Relaxed surfaces of PdCs2I4 (P4/mmm)

Miller indices refer to the conventional cell with roughly a = 8.6 Å, c = 5.0 Å. A slab's termination, or an adsorbate's site, needn't be the most stable one. Unless it was free, the lattice is the bulk crystal's, which may come from another functional.

A (111) slab (8 Cs, 16 I and 4 Pd atoms), relaxed in r2SCAN+rVV10:
28
Lattice="9.6589 0 0 2.6653 9.2839 0 0 0 31.3251" pbc="T T F"
I 5.396 4.065 8.217
I 8.569 3.142 9.926
Pd 6.975 5.255 9.948
I 5.385 7.369 9.926
Cs 5.59 0.709 9.958
Cs 2.224 5.178 9.958
I 8.639 6.508 11.605
I 2.699 2.033 12.072
Cs 9.103 3.304 13.732
Cs 5.687 7.837 13.732
I 5.901 1.136 13.771
Pd 4.302 3.24 13.791
I 2.721 5.358 13.771
I 5.883 4.432 15.541
I 0.108 0.082 15.784
Pd 1.69 1.273 17.535
Cs 6.548 1.21 17.593
I 9.749 3.377 17.555
Cs 2.969 5.96 17.593
I 5.936 8.439 17.555
I 3.293 2.48 19.253
I 9.677 7.289 19.72
I 7.081 1.371 21.399
Cs 10.06 3.804 21.367
I 3.272 6.428 21.399
Pd 11.34 8.543 21.377
Cs 6.432 8.619 21.367
I 0.595 0.448 23.108

A (101) slab (16 Cs, 32 I and 8 Pd atoms), relaxed in r2SCAN+rVV10:
56
Lattice="9.6589 0 0 0 16.4379 0 0 0 33.6498" pbc="T T F"
Cs 1.637 12.328 8.283
I 4.245 1.859 9.357
I 4.245 6.36 9.357
I 4.358 10.081 9.394
I 4.358 14.576 9.394
Pd 2.698 8.235 10.34
Pd 2.698 16.421 10.34
Cs 7.433 0.158 10.439
Cs 7.433 8.061 10.439
I 1.026 10.111 11.231
I 1.026 14.546 11.231
I 1.092 1.849 11.276
I 1.092 6.369 11.276
Cs 3.951 4.109 12.457
Cs 3.968 12.328 12.541
I 6.922 1.906 13.749
I 6.922 6.312 13.749
I 6.907 10.057 13.659
I 6.907 14.6 13.659
Cs 0.529 0.006 14.617
Cs 0.529 8.213 14.617
Pd 5.328 0.019 14.692
Pd 5.328 8.2 14.692
I 3.734 1.877 15.685
I 3.734 6.342 15.685
I 3.744 10.079 15.67
I 3.744 14.578 15.67
Cs 6.689 12.328 16.769
Cs 6.638 4.109 16.881
I 9.582 1.86 17.98
I 9.582 6.359 17.98
I 9.592 10.096 17.965
I 9.592 14.561 17.965
Cs 3.139 8.225 19.032
Pd 7.999 8.238 18.958
Cs 3.139 16.432 19.032
Pd 7.999 16.419 18.958
I 6.405 10.125 19.901
I 6.405 14.531 19.901
I 6.42 1.838 19.99
I 6.42 6.381 19.99
Cs 9.359 4.109 21.109
Cs 9.375 12.328 21.193
I 2.642 1.892 22.419
I 2.642 6.327 22.419
I 2.576 10.068 22.374
I 2.576 14.588 22.374
Cs 5.894 8.377 23.21
Cs 5.894 16.28 23.21
Pd 0.969 0.016 23.31
Pd 0.969 8.202 23.31
I 8.969 1.862 24.256
I 8.969 6.357 24.256
I 9.082 10.078 24.293
I 9.082 14.579 24.293
Cs 2.031 4.109 25.366

A (001) slab (6 Cs, 12 I and 3 Pd atoms), relaxed in r2SCAN+rVV10:
21
Lattice="8.2189 0 0 0 8.2189 0 0 0 31.6016" pbc="T T F"
Cs 4.109 0 8.493
Pd 0 0 10.72
I 1.85 1.888 10.699
I 6.368 1.888 10.699
I 1.85 6.331 10.699
I 6.368 6.331 10.699
Cs 0 4.109 13.24
Cs 4.109 0 13.262
Pd 0 0 15.801
I 1.87 1.87 15.801
I 6.349 1.87 15.801
I 1.87 6.349 15.801
I 6.349 6.349 15.801
Cs 0 4.109 18.339
Cs 4.109 0 18.362
Pd 0 0 20.882
I 1.888 1.85 20.902
I 6.331 1.85 20.902
I 1.888 6.368 20.902
I 6.331 6.368 20.902
Cs 0 4.109 23.108

A (102) slab (10 Cs, 20 I and 5 Pd atoms), relaxed in r2SCAN+rVV10 with the first 14 atoms held:
35
Lattice="8.2189 0 0 0 17.2031 0 0 0 29.7125" pbc="T T F"
Cs 0 15.521 13.038
I 1.87 4.78 13.699
I 6.349 4.78 13.699
Pd 0 2.993 14.25
Cs 4.109 11.595 14.25
I 1.87 1.206 14.802
I 6.349 1.206 14.802
Cs 0 7.668 15.462
I 1.87 14.13 16.123
I 6.349 14.13 16.123
Cs 4.109 3.741 16.674
Pd 0 12.343 16.674
I 1.87 10.556 17.226
I 6.349 10.556 17.226
Cs 0 14.203 8.515
I 1.846 3.337 8.929
I 6.373 3.337 8.929
Pd 0 1.571 9.556
I 1.887 16.976 10.071
I 6.331 16.976 10.071
Cs 0 6.194 10.581
I 1.873 12.615 11.377
I 6.346 12.615 11.377
Cs 4.109 2.293 11.719
Pd 0 10.845 11.97
I 1.878 9.055 12.479
I 6.341 9.055 12.479
Cs 0 17.134 17.698
I 1.826 6.174 18.655
I 6.393 6.174 18.655
Cs 4.109 12.961 18.829
Pd 0 4.347 19.199
I 1.875 2.549 19.767
I 6.344 2.549 19.767
Cs 4.109 5.064 21.299
